Relaxed point defects in GaAl7Cu4Ni4 (P-43m)

Each is one defect in a periodic cell, named by the atoms that it adds and removes. Nearby atoms may have rearranged, and its site needn't be the most stable one. Unless it was free, the lattice is the bulk crystal's, which may come from another functional.

One Cu vacancy (Al28Cu15Ga4Ni16), relaxed in r2SCAN:
63
Lattice="5.811 -5.811 -5.811 5.811 5.811 -5.811 5.811 5.811 5.811" pbc="T T T"
Al 8.713 -0.009 -8.709
Ni 7.271 1.46 -7.271
Cu 10.19 1.454 -7.291
Cu 7.265 -1.48 -7.243
Al 5.872 -2.971 -5.75
Al 8.725 0.004 -5.819
Al 8.724 2.902 -5.82
Al 11.614 2.914 -5.807
Cu 4.379 -1.48 -4.357
Ni 7.268 -1.436 -4.354
Ni 4.35 1.46 -4.35
Cu 7.268 1.457 -4.354
Ni 10.161 1.46 -4.351
Cu 4.377 4.377 -4.361
Cu 10.142 4.379 -4.357
Ni 13.082 4.35 -4.35
Ni 7.272 4.325 -4.35
Al 5.866 -2.958 -2.958
Al 5.872 5.872 -2.971
Al 8.664 5.866 -2.958
Al 2.902 -2.896 -2.896
Al 2.913 -0.009 -2.909
Al 5.803 0.004 -2.897
Al 8.723 0.003 -2.899
Al 2.915 2.915 -2.909
Al 5.802 2.902 -2.898
Al 8.725 2.902 -2.896
Al 11.613 2.913 -2.909
Al 11.626 5.803 -2.897
Ni 4.352 -1.458 -1.458
Cu 7.269 -1.478 -1.478
Ni 7.271 1.46 -1.461
Ni 4.353 4.353 -1.459
Cu 7.265 4.379 -1.48
Ni 10.164 4.352 -1.458
Cu 10.144 7.269 -1.478
Cu 1.45 -1.434 -1.434
Cu 4.331 1.454 -1.432
Cu 10.188 1.45 -1.434
Ni 7.268 7.268 -1.436
Ga 5.818 -0.008 -0.008
Al 8.713 -0.008 -0.008
Al 5.815 2.914 -0.008
Al 8.713 2.913 -0.009
Ga 5.803 5.803 0.007
Al 8.725 5.803 0.004
Ga 11.614 5.818 -0.008
Al 8.723 8.723 0.003
Al 11.614 8.713 -0.008
Ga 0.075 0.075 0.075
Al 2.839 0.061 0.061
Al 2.853 2.853 0.055
Ni 4.375 1.457 1.457
Cu 7.268 1.457 1.457
Ni 10.136 1.461 1.461
Cu 4.333 4.333 1.458
Ni 7.271 4.35 1.46
Cu 7.268 7.268 1.457
Al 2.846 2.846 2.846
Al 5.814 2.912 2.912
Al 5.803 5.803 2.902
Ni 4.349 4.349 4.349
Ni 7.272 7.272 4.325
